Relaxed structures from a DFT study of these cases:
- the reaction HfH* + F* + H2(g) → HfH2* + HF(g) at a top Hf atom (originally bonded to 6 F) on amorphous HfF4
- the reaction HfH2* + 2 F* → Hf vacancy + HfH2F2(g) at a top Hf atom (originally bonded to 6 F) on amorphous HfF4
- the reaction Hf* + 4 F* → Hf vacancy + HfF4(g) at a top Hf atom (originally bonded to 6 F) on amorphous HfF4
- the reaction Hf* + 4 F* + 2 H2(g) → Hf vacancy + HfH2F2(g) + 2 HF(g) at a top Hf atom (originally bonded to 6 F) on amorphous HfF4
- the reaction HfH* + F* + SiH4(g) → HfH2* + SiH3F(g) at a top Hf atom (originally bonded to 6 F) on amorphous HfF4
- the reaction Hf* + 4 F* + 2 SiH4(g) → Hf vacancy + HfH2F2(g) + 2 SiH3F(g) at a top Hf atom (originally bonded to 6 F) on amorphous HfF4
- a top Hf atom (originally bonded to 6 F) carrying 1 H (the surface has 1 F fewer) on amorphous HfF4
- a top Hf atom (originally bonded to 6 F) carrying 2 H (the surface has 2 F fewer) on amorphous HfF4

They can include metastable forms and reference structures, such as a clean host or a free molecule. Learned potentials proposed many of the starting structures, and made any amorphous part.

A slab (F82H2Hf21), relaxed in r2SCAN+rVV10 with the first 41 atoms held:
105
Lattice="11.8 0 0 0 11.8 0 0 0 30" pbc="T T F"
F 5.717 9.584 6
F 1.492 7.548 6.907
F 9.397 2.659 7.144
F 1.214 11.111 7.293
F 5.964 4.958 7.647
F 2.848 3.16 7.697
F 9.274 11.02 7.718
F 5.382 11.571 7.737
F 3.58 6.214 7.822
F 3.494 8.928 7.803
Hf 5.394 9.531 7.841
F 5.854 7.575 8.051
F 11.416 1.073 8.326
F 5.754 2.096 8.572
F 0.294 3.442 8.555
F 7.288 9.639 8.612
F 8.407 6.707 8.658
Hf 2.073 7.484 8.687
Hf 10.201 2.698 8.822
F 10.072 4.825 8.817
F 11.653 7.276 8.796
F 3.118 0.094 8.944
F 1.584 5.478 9.087
Hf 5.205 5.897 9.073
Hf 1.021 11.507 9.11
F 1.482 9.423 9.271
Hf 2.189 3.504 9.42
Hf 8.826 10.73 9.517
Hf 5.036 0.693 9.615
F 9.318 0.978 9.594
F 9.474 8.8 9.646
Hf 9.971 6.732 9.745
F 4.931 10.3 9.732
F 11.016 10.793 9.744
F 8.427 3.249 9.844
F 3.878 7.447 9.807
F 1.375 1.622 9.867
F 7.02 11.754 9.894
F 3.743 4.77 10.005
F 3.712 2.307 10.123
F 6.196 4.356 10.172
F 6.295 6.844 10.51
F 10.869 2.773 10.878
F 1.666 7.313 10.875
F 10.928 5.338 10.999
F 1.716 11.213 11.133
F 6.022 1.93 11.171
F 11.107 7.793 11.207
F 1.292 3.819 11.31
F 8.702 6.66 11.34
F 4.141 0.239 11.479
Hf 7.341 3.411 11.54
F 7.417 8.927 11.516
F 9.034 11.055 11.598
F 8.412 1.661 12.019
F 11.297 0.413 12.125
F 9.155 4.093 12.198
F 6.889 5.189 12.371
Hf 11.328 3.99 12.486
Hf 6.987 7.307 12.482
F 2.289 9.221 12.507
F 4.937 7.171 12.633
Hf 0.784 7.769 12.627
F 11.568 9.579 12.815
Hf 2.883 11.144 12.794
F 0.601 5.718 12.869
F 4.632 10.09 12.86
Hf 9.675 0.495 13.116
F 2.368 1.347 13.063
F 4.21 4.454 13.285
F 10.506 2.394 13.465
F 6.803 2.97 13.507
F 2.52 6.933 13.538
F 10.775 7.359 13.572
F 1.102 3.38 13.745
H 8.409 6.986 13.742
F 4.617 1.522 13.794
F 6.714 8.833 13.915
F 6.548 11.557 13.94
F 9.473 10.437 14.037
F 1.281 11.027 14.099
F 10.393 4.881 14.193
Hf 3.088 2.906 14.318
F 6.18 6.29 14.446
Hf 4.191 6.274 14.491
F 8.377 1.222 14.618
F 0.898 8.49 14.675
F 10.945 0.277 14.778
F 3.598 11.025 14.778
F 4.264 8.397 14.861
Hf 5.441 10.08 14.89
Hf 11.394 10.062 14.9
Hf 6.376 1.667 15.047
F 2.793 4.756 15.141
Hf 9.85 6.555 15.232
F 4.898 3.111 15.461
F 10.109 8.55 15.668
F 2.496 1.971 15.818
F 5.535 0.129 16.061
H 11.367 6.246 16.214
F 8.472 5.958 16.35
F 4.314 6.335 16.363
F 6.242 9.459 16.473
F 7.12 2.352 16.618
F 0.124 10.351 16.671

A slab (F82H2Hf21), relaxed in r2SCAN+rVV10 with the first 41 atoms held:
105
Lattice="11.8 0 0 0 11.8 0 0 0 30" pbc="T T F"
F 5.717 9.584 6
F 1.492 7.548 6.907
F 9.397 2.659 7.144
F 1.214 11.111 7.293
F 5.964 4.958 7.647
F 2.848 3.16 7.697
F 9.274 11.02 7.718
F 5.382 11.571 7.737
F 3.58 6.214 7.822
F 3.494 8.928 7.803
Hf 5.394 9.531 7.841
F 5.854 7.575 8.051
F 11.416 1.073 8.326
F 5.754 2.096 8.572
F 0.294 3.442 8.555
F 7.288 9.639 8.612
F 8.407 6.707 8.658
Hf 2.073 7.484 8.687
Hf 10.201 2.698 8.822
F 10.072 4.825 8.817
F 11.653 7.276 8.796
F 3.118 0.094 8.944
F 1.584 5.478 9.087
Hf 5.205 5.897 9.073
Hf 1.021 11.507 9.11
F 1.482 9.423 9.271
Hf 2.189 3.504 9.42
Hf 8.826 10.73 9.517
Hf 5.036 0.693 9.615
F 9.318 0.978 9.594
F 9.474 8.8 9.646
Hf 9.971 6.732 9.745
F 4.931 10.3 9.732
F 11.016 10.793 9.744
F 8.427 3.249 9.844
F 3.878 7.447 9.807
F 1.375 1.622 9.867
F 7.02 11.754 9.894
F 3.743 4.77 10.005
F 3.712 2.307 10.123
F 6.196 4.356 10.172
F 6.298 6.843 10.511
F 10.868 2.769 10.876
F 1.668 7.303 10.877
F 10.938 5.345 11.005
F 1.707 11.213 11.131
F 6.028 1.938 11.173
F 11.116 7.816 11.175
F 1.299 3.802 11.309
F 8.709 6.671 11.347
F 4.13 0.237 11.483
Hf 7.347 3.419 11.544
F 7.414 8.933 11.51
F 9.032 11.061 11.597
F 8.419 1.672 12.018
F 11.302 0.392 12.136
F 9.17 4.105 12.22
F 6.901 5.201 12.37
Hf 11.345 3.98 12.481
Hf 6.986 7.318 12.488
F 2.244 9.218 12.509
F 4.928 7.193 12.619
Hf 0.757 7.751 12.618
F 11.512 9.544 12.839
Hf 2.865 11.135 12.795
F 0.648 5.696 12.855
F 4.605 10.079 12.859
Hf 9.673 0.5 13.117
F 2.363 1.323 13.101
F 4.21 4.471 13.289
F 10.521 2.385 13.459
F 6.813 2.986 13.509
F 10.727 7.252 13.488
F 2.511 6.961 13.55
F 1.117 3.367 13.742
F 4.628 1.563 13.784
H 8.401 7.05 13.772
F 6.701 8.861 13.903
F 6.532 11.579 13.929
F 9.437 10.461 14.048
F 1.271 10.967 14.119
F 10.506 4.838 14.238
Hf 3.095 2.914 14.329
F 6.168 6.326 14.42
Hf 4.184 6.293 14.48
F 8.376 1.233 14.618
F 0.803 8.411 14.687
F 10.944 0.27 14.782
F 3.601 11.061 14.77
F 4.256 8.417 14.868
Hf 11.355 10.05 14.906
Hf 5.437 10.099 14.886
Hf 6.379 1.687 15.05
F 2.783 4.77 15.136
Hf 9.842 6.506 15.205
F 4.904 3.13 15.471
F 10.063 8.53 15.587
F 2.509 1.99 15.837
H 8.273 5.827 15.808
F 5.536 0.148 16.059
F 4.321 6.339 16.351
F 6.241 9.479 16.468
F 7.125 2.359 16.626
F 10.9 6.14 16.71
F 0.078 10.296 16.686

A slab (F82H2Hf21), relaxed in r2SCAN+rVV10 with the first 41 atoms held:
105
Lattice="11.8 0 0 0 11.8 0 0 0 30" pbc="T T F"
F 5.717 9.584 6
F 1.492 7.548 6.907
F 9.397 2.659 7.144
F 1.214 11.111 7.293
F 5.964 4.958 7.647
F 2.848 3.16 7.697
F 9.274 11.02 7.718
F 5.382 11.571 7.737
F 3.58 6.214 7.822
F 3.494 8.928 7.803
Hf 5.394 9.531 7.841
F 5.854 7.575 8.051
F 11.416 1.073 8.326
F 5.754 2.096 8.572
F 0.294 3.442 8.555
F 7.288 9.639 8.612
F 8.407 6.707 8.658
Hf 2.073 7.484 8.687
Hf 10.201 2.698 8.822
F 10.072 4.825 8.817
F 11.653 7.276 8.796
F 3.118 0.094 8.944
F 1.584 5.478 9.087
Hf 5.205 5.897 9.073
Hf 1.021 11.507 9.11
F 1.482 9.423 9.271
Hf 2.189 3.504 9.42
Hf 8.826 10.73 9.517
Hf 5.036 0.693 9.615
F 9.318 0.978 9.594
F 9.474 8.8 9.646
Hf 9.971 6.732 9.745
F 4.931 10.3 9.732
F 11.016 10.793 9.744
F 8.427 3.249 9.844
F 3.878 7.447 9.807
F 1.375 1.622 9.867
F 7.02 11.754 9.894
F 3.743 4.77 10.005
F 3.712 2.307 10.123
F 6.196 4.356 10.172
F 6.306 6.86 10.492
F 10.854 2.766 10.878
F 1.683 7.292 10.866
F 10.94 5.345 11.009
F 1.679 11.223 11.133
F 6.044 1.95 11.169
F 11.132 7.811 11.155
F 1.322 3.765 11.315
F 8.712 6.707 11.361
F 7.391 8.97 11.448
F 4.098 0.242 11.488
Hf 7.359 3.437 11.555
F 9.037 11.086 11.595
F 8.441 1.704 12.032
F 11.308 0.393 12.166
F 9.187 4.139 12.264
F 6.913 5.239 12.363
Hf 6.952 7.367 12.444
Hf 11.372 3.971 12.481
F 2.208 9.214 12.477
F 4.912 7.204 12.586
Hf 0.766 7.721 12.604
F 0.735 5.663 12.806
F 11.44 9.468 12.845
Hf 2.816 11.137 12.807
F 4.56 10.088 12.863
Hf 9.674 0.506 13.137
F 2.346 1.316 13.157
F 4.229 4.5 13.308
F 10.738 7.077 13.416
F 10.543 2.4 13.491
F 6.794 3.002 13.496
F 2.531 6.984 13.558
F 4.625 1.601 13.799
F 1.132 3.375 13.763
H 8.352 7.205 13.772
F 6.669 8.925 13.831
F 6.518 11.623 13.915
F 9.368 10.463 14.03
F 1.225 10.89 14.117
H 10.696 4.825 14.156
Hf 3.103 2.937 14.352
F 6.185 6.423 14.407
Hf 4.196 6.317 14.484
F 8.376 1.264 14.625
F 0.763 8.345 14.662
F 10.918 0.206 14.799
F 3.576 11.086 14.775
Hf 9.669 6.277 14.938
F 4.262 8.437 14.873
Hf 11.265 9.952 14.902
Hf 5.424 10.142 14.867
Hf 6.387 1.724 15.061
F 2.793 4.802 15.146
F 8.324 4.956 15.062
F 10.001 8.4 15.399
F 4.921 3.17 15.486
F 2.531 2.035 15.878
F 5.529 0.172 16.048
F 4.371 6.34 16.353
F 6.278 9.495 16.413
F 10.452 6.098 16.634
F 7.116 2.344 16.665
F 11.768 10.166 16.693

A slab (F82H2Hf21), relaxed in r2SCAN+rVV10 with the first 41 atoms held:
105
Lattice="11.8 0 0 0 11.8 0 0 0 30" pbc="T T F"
F 5.717 9.584 6
F 1.492 7.548 6.907
F 9.397 2.659 7.144
F 1.214 11.111 7.293
F 5.964 4.958 7.647
F 2.848 3.16 7.697
F 9.274 11.02 7.718
F 5.382 11.571 7.737
F 3.58 6.214 7.822
F 3.494 8.928 7.803
Hf 5.394 9.531 7.841
F 5.854 7.575 8.051
F 11.416 1.073 8.326
F 5.754 2.096 8.572
F 0.294 3.442 8.555
F 7.288 9.639 8.612
F 8.407 6.707 8.658
Hf 2.073 7.484 8.687
Hf 10.201 2.698 8.822
F 10.072 4.825 8.817
F 11.653 7.276 8.796
F 3.118 0.094 8.944
F 1.584 5.478 9.087
Hf 5.205 5.897 9.073
Hf 1.021 11.507 9.11
F 1.482 9.423 9.271
Hf 2.189 3.504 9.42
Hf 8.826 10.73 9.517
Hf 5.036 0.693 9.615
F 9.318 0.978 9.594
F 9.474 8.8 9.646
Hf 9.971 6.732 9.745
F 4.931 10.3 9.732
F 11.016 10.793 9.744
F 8.427 3.249 9.844
F 3.878 7.447 9.807
F 1.375 1.622 9.867
F 7.02 11.754 9.894
F 3.743 4.77 10.005
F 3.712 2.307 10.123
F 6.196 4.356 10.172
F 6.287 6.867 10.502
F 10.847 2.759 10.88
F 1.681 7.317 10.853
F 10.914 5.325 11.008
F 1.677 11.225 11.128
F 6.049 1.955 11.174
F 11.114 7.773 11.197
F 1.321 3.732 11.313
F 8.694 6.711 11.348
F 7.357 8.975 11.434
F 4.101 0.253 11.481
Hf 7.365 3.437 11.559
F 9.027 11.077 11.6
F 8.443 1.7 12.039
F 11.3 0.376 12.163
F 9.187 4.134 12.295
F 6.917 5.245 12.362
Hf 6.93 7.377 12.436
Hf 11.38 3.964 12.478
F 2.231 9.226 12.477
F 4.904 7.208 12.595
Hf 0.797 7.726 12.612
F 0.764 5.649 12.738
Hf 2.814 11.158 12.801
F 11.452 9.455 12.857
F 4.555 10.117 12.869
Hf 9.674 0.492 13.145
F 2.354 1.344 13.134
F 4.216 4.506 13.314
F 10.558 2.386 13.485
F 6.801 3.011 13.506
F 10.867 7.052 13.529
F 2.532 6.965 13.559
F 4.627 1.597 13.802
F 1.141 3.39 13.772
F 8.408 7.275 13.846
F 6.6 8.94 13.817
F 6.518 11.62 13.94
F 9.393 10.441 14.041
F 1.213 10.943 14.084
H 10.757 4.79 14.199
Hf 3.109 2.941 14.352
F 6.169 6.377 14.418
Hf 4.192 6.317 14.512
F 8.378 1.264 14.629
F 0.855 8.414 14.667
F 10.908 0.212 14.812
F 3.547 11.091 14.782
F 4.237 8.437 14.878
Hf 11.303 9.962 14.919
Hf 5.392 10.152 14.881
Hf 9.774 6.249 15.036
Hf 6.389 1.723 15.066
F 2.8 4.801 15.172
F 8.428 4.954 15.255
F 4.927 3.174 15.485
F 10.112 8.389 15.487
F 2.535 2.029 15.873
F 5.501 0.187 16.056
F 4.354 6.362 16.382
F 6.241 9.502 16.428
F 7.117 2.334 16.674
H 10.477 6.197 16.714
F 0.045 10.232 16.691

A slab (F82H2Hf21), relaxed in r2SCAN+rVV10 with the first 41 atoms held:
105
Lattice="11.8 0 0 0 11.8 0 0 0 30" pbc="T T F"
F 5.717 9.584 6
F 1.492 7.548 6.907
F 9.397 2.659 7.144
F 1.214 11.111 7.293
F 5.964 4.958 7.647
F 2.848 3.16 7.697
F 9.274 11.02 7.718
F 5.382 11.571 7.737
F 3.58 6.214 7.822
F 3.494 8.928 7.803
Hf 5.394 9.531 7.841
F 5.854 7.575 8.051
F 11.416 1.073 8.326
F 5.754 2.096 8.572
F 0.294 3.442 8.555
F 7.288 9.639 8.612
F 8.407 6.707 8.658
Hf 2.073 7.484 8.687
Hf 10.201 2.698 8.822
F 10.072 4.825 8.817
F 11.653 7.276 8.796
F 3.118 0.094 8.944
F 1.584 5.478 9.087
Hf 5.205 5.897 9.073
Hf 1.021 11.507 9.11
F 1.482 9.423 9.271
Hf 2.189 3.504 9.42
Hf 8.826 10.73 9.517
Hf 5.036 0.693 9.615
F 9.318 0.978 9.594
F 9.474 8.8 9.646
Hf 9.971 6.732 9.745
F 4.931 10.3 9.732
F 11.016 10.793 9.744
F 8.427 3.249 9.844
F 3.878 7.447 9.807
F 1.375 1.622 9.867
F 7.02 11.754 9.894
F 3.743 4.77 10.005
F 3.712 2.307 10.123
F 6.196 4.356 10.172
F 6.27 6.853 10.527
F 10.874 2.745 10.874
F 1.612 7.347 10.863
F 10.935 5.307 10.975
F 1.719 11.216 11.128
F 6.028 1.938 11.17
F 1.311 3.789 11.312
F 8.657 6.601 11.292
F 11.02 7.725 11.315
F 4.15 0.245 11.477
Hf 7.347 3.417 11.543
F 7.418 8.916 11.485
F 9.031 11.059 11.604
F 8.412 1.666 12.018
F 11.301 0.381 12.152
F 9.164 4.094 12.212
F 6.883 5.191 12.38
Hf 11.352 3.976 12.462
Hf 6.993 7.307 12.473
F 2.266 9.243 12.539
F 4.941 7.194 12.623
Hf 0.769 7.756 12.674
F 0.645 5.701 12.813
Hf 2.886 11.153 12.786
F 11.499 9.524 12.865
F 4.63 10.098 12.854
Hf 9.669 0.508 13.124
F 2.383 1.36 13.054
F 4.23 4.473 13.286
F 10.519 2.397 13.455
F 6.805 2.975 13.508
F 2.52 6.944 13.579
H 10.996 7.276 13.645
F 1.12 3.383 13.747
F 8.591 7.11 13.742
F 4.625 1.535 13.798
F 6.699 8.866 13.878
F 6.554 11.576 13.942
F 9.47 10.48 14.072
F 1.265 11.067 14.075
F 10.512 4.892 14.169
Hf 3.1 2.917 14.317
F 6.211 6.338 14.42
Hf 4.214 6.285 14.486
F 8.38 1.249 14.627
F 0.917 8.531 14.711
F 10.944 0.325 14.8
F 3.588 11.025 14.772
F 4.276 8.401 14.872
Hf 5.443 10.094 14.881
Hf 11.416 10.122 14.916
Hf 6.38 1.68 15.056
F 2.807 4.768 15.141
Hf 10.047 6.562 15.231
F 4.91 3.129 15.462
F 10.176 8.568 15.601
F 2.514 1.968 15.812
F 5.522 0.14 16.055
H 8.55 5.908 16.06
F 4.377 6.312 16.354
F 11.384 6.199 16.492
F 6.269 9.476 16.453
F 7.111 2.341 16.643
F 0.126 10.377 16.7

A slab (F82H2Hf21), relaxed in r2SCAN+rVV10 with the first 41 atoms held:
105
Lattice="11.8 0 0 0 11.8 0 0 0 30" pbc="T T F"
F 5.717 9.584 6
F 1.492 7.548 6.907
F 9.397 2.659 7.144
F 1.214 11.111 7.293
F 5.964 4.958 7.647
F 2.848 3.16 7.697
F 9.274 11.02 7.718
F 5.382 11.571 7.737
F 3.58 6.214 7.822
F 3.494 8.928 7.803
Hf 5.394 9.531 7.841
F 5.854 7.575 8.051
F 11.416 1.073 8.326
F 5.754 2.096 8.572
F 0.294 3.442 8.555
F 7.288 9.639 8.612
F 8.407 6.707 8.658
Hf 2.073 7.484 8.687
Hf 10.201 2.698 8.822
F 10.072 4.825 8.817
F 11.653 7.276 8.796
F 3.118 0.094 8.944
F 1.584 5.478 9.087
Hf 5.205 5.897 9.073
Hf 1.021 11.507 9.11
F 1.482 9.423 9.271
Hf 2.189 3.504 9.42
Hf 8.826 10.73 9.517
Hf 5.036 0.693 9.615
F 9.318 0.978 9.594
F 9.474 8.8 9.646
Hf 9.971 6.732 9.745
F 4.931 10.3 9.732
F 11.016 10.793 9.744
F 8.427 3.249 9.844
F 3.878 7.447 9.807
F 1.375 1.622 9.867
F 7.02 11.754 9.894
F 3.743 4.77 10.005
F 3.712 2.307 10.123
F 6.196 4.356 10.172
F 6.27 6.853 10.527
F 10.873 2.745 10.874
F 1.612 7.346 10.864
F 10.935 5.308 10.975
F 1.719 11.216 11.128
F 6.027 1.938 11.169
F 1.31 3.79 11.311
F 8.657 6.602 11.292
F 11.02 7.725 11.315
F 4.149 0.245 11.477
Hf 7.347 3.416 11.542
F 7.418 8.916 11.485
F 9.03 11.059 11.604
F 8.412 1.666 12.018
F 11.301 0.381 12.152
F 9.164 4.093 12.211
F 6.883 5.191 12.38
Hf 11.352 3.976 12.462
Hf 6.994 7.307 12.473
F 2.266 9.243 12.539
F 4.942 7.193 12.623
Hf 0.768 7.755 12.674
F 0.644 5.701 12.815
Hf 2.886 11.153 12.786
F 11.5 9.525 12.865
F 4.631 10.098 12.854
Hf 9.669 0.508 13.124
F 2.382 1.361 13.054
F 4.229 4.472 13.285
F 10.518 2.396 13.455
F 6.804 2.974 13.507
F 2.521 6.943 13.577
H 10.994 7.278 13.644
F 1.119 3.384 13.747
F 8.59 7.106 13.744
F 4.624 1.532 13.8
F 6.7 8.865 13.879
F 6.555 11.574 13.942
F 9.471 10.479 14.071
F 1.266 11.067 14.075
F 10.509 4.892 14.168
Hf 3.099 2.917 14.317
F 6.21 6.335 14.421
Hf 4.214 6.285 14.486
F 8.38 1.25 14.627
F 0.917 8.531 14.711
F 10.943 0.324 14.8
F 3.588 11.023 14.772
F 4.277 8.4 14.871
Hf 5.443 10.093 14.881
Hf 11.416 10.122 14.916
Hf 6.379 1.679 15.055
F 2.808 4.768 15.14
Hf 10.047 6.562 15.231
F 4.91 3.129 15.46
F 10.178 8.568 15.603
F 2.511 1.973 15.813
F 5.523 0.14 16.055
H 8.548 5.915 16.064
F 4.375 6.314 16.355
F 11.384 6.193 16.491
F 6.267 9.474 16.454
F 7.11 2.34 16.643
F 0.126 10.379 16.699

A slab (F82H2Hf21), relaxed in r2SCAN+rVV10 with the first 41 atoms held:
105
Lattice="11.8 0 0 0 11.8 0 0 0 30" pbc="T T F"
F 5.717 9.584 6
F 1.492 7.548 6.907
F 9.397 2.659 7.144
F 1.214 11.111 7.293
F 5.964 4.958 7.647
F 2.848 3.16 7.697
F 9.274 11.02 7.718
F 5.382 11.571 7.737
F 3.58 6.214 7.822
F 3.494 8.928 7.803
Hf 5.394 9.531 7.841
F 5.854 7.575 8.051
F 11.416 1.073 8.326
F 5.754 2.096 8.572
F 0.294 3.442 8.555
F 7.288 9.639 8.612
F 8.407 6.707 8.658
Hf 2.073 7.484 8.687
Hf 10.201 2.698 8.822
F 10.072 4.825 8.817
F 11.653 7.276 8.796
F 3.118 0.094 8.944
F 1.584 5.478 9.087
Hf 5.205 5.897 9.073
Hf 1.021 11.507 9.11
F 1.482 9.423 9.271
Hf 2.189 3.504 9.42
Hf 8.826 10.73 9.517
Hf 5.036 0.693 9.615
F 9.318 0.978 9.594
F 9.474 8.8 9.646
Hf 9.971 6.732 9.745
F 4.931 10.3 9.732
F 11.016 10.793 9.744
F 8.427 3.249 9.844
F 3.878 7.447 9.807
F 1.375 1.622 9.867
F 7.02 11.754 9.894
F 3.743 4.77 10.005
F 3.712 2.307 10.123
F 6.196 4.356 10.172
F 6.272 6.86 10.521
F 10.862 2.747 10.874
F 1.626 7.343 10.86
F 10.936 5.312 10.977
F 1.705 11.22 11.131
F 6.03 1.937 11.171
F 1.326 3.776 11.314
F 8.658 6.616 11.295
F 11.037 7.723 11.3
F 4.135 0.246 11.478
Hf 7.348 3.419 11.545
F 7.413 8.928 11.471
F 9.041 11.071 11.607
F 8.415 1.672 12.028
F 11.306 0.402 12.174
F 9.16 4.099 12.217
F 6.882 5.201 12.376
Hf 11.356 3.981 12.463
Hf 6.983 7.319 12.458
F 2.257 9.242 12.526
F 4.939 7.195 12.618
Hf 0.781 7.736 12.667
F 0.697 5.682 12.794
Hf 2.87 11.154 12.789
F 11.476 9.491 12.866
F 4.618 10.1 12.854
Hf 9.67 0.517 13.139
F 2.368 1.356 13.077
F 4.231 4.478 13.292
F 10.51 2.426 13.487
F 6.803 2.983 13.51
F 2.538 6.953 13.579
H 11 7.196 13.584
F 8.582 7.117 13.738
F 4.617 1.547 13.803
F 1.109 3.389 13.764
F 6.695 8.877 13.862
F 6.547 11.589 13.934
H 10.518 4.966 13.954
F 9.455 10.474 14.072
F 1.247 11.038 14.078
Hf 3.092 2.926 14.327
F 6.219 6.353 14.42
Hf 4.22 6.287 14.494
F 8.376 1.253 14.637
F 0.909 8.512 14.693
F 10.937 0.303 14.81
F 3.578 11.027 14.771
F 4.284 8.404 14.878
Hf 5.439 10.105 14.873
Hf 11.391 10.085 14.911
Hf 6.375 1.691 15.06
F 2.811 4.778 15.147
Hf 10.06 6.459 15.105
F 4.909 3.14 15.467
F 10.181 8.483 15.544
F 2.514 1.988 15.83
F 8.723 5.399 15.916
F 5.513 0.143 16.048
F 11.622 6.085 16.085
F 4.394 6.314 16.361
F 6.286 9.486 16.435
F 7.097 2.326 16.661
F 0.073 10.317 16.707
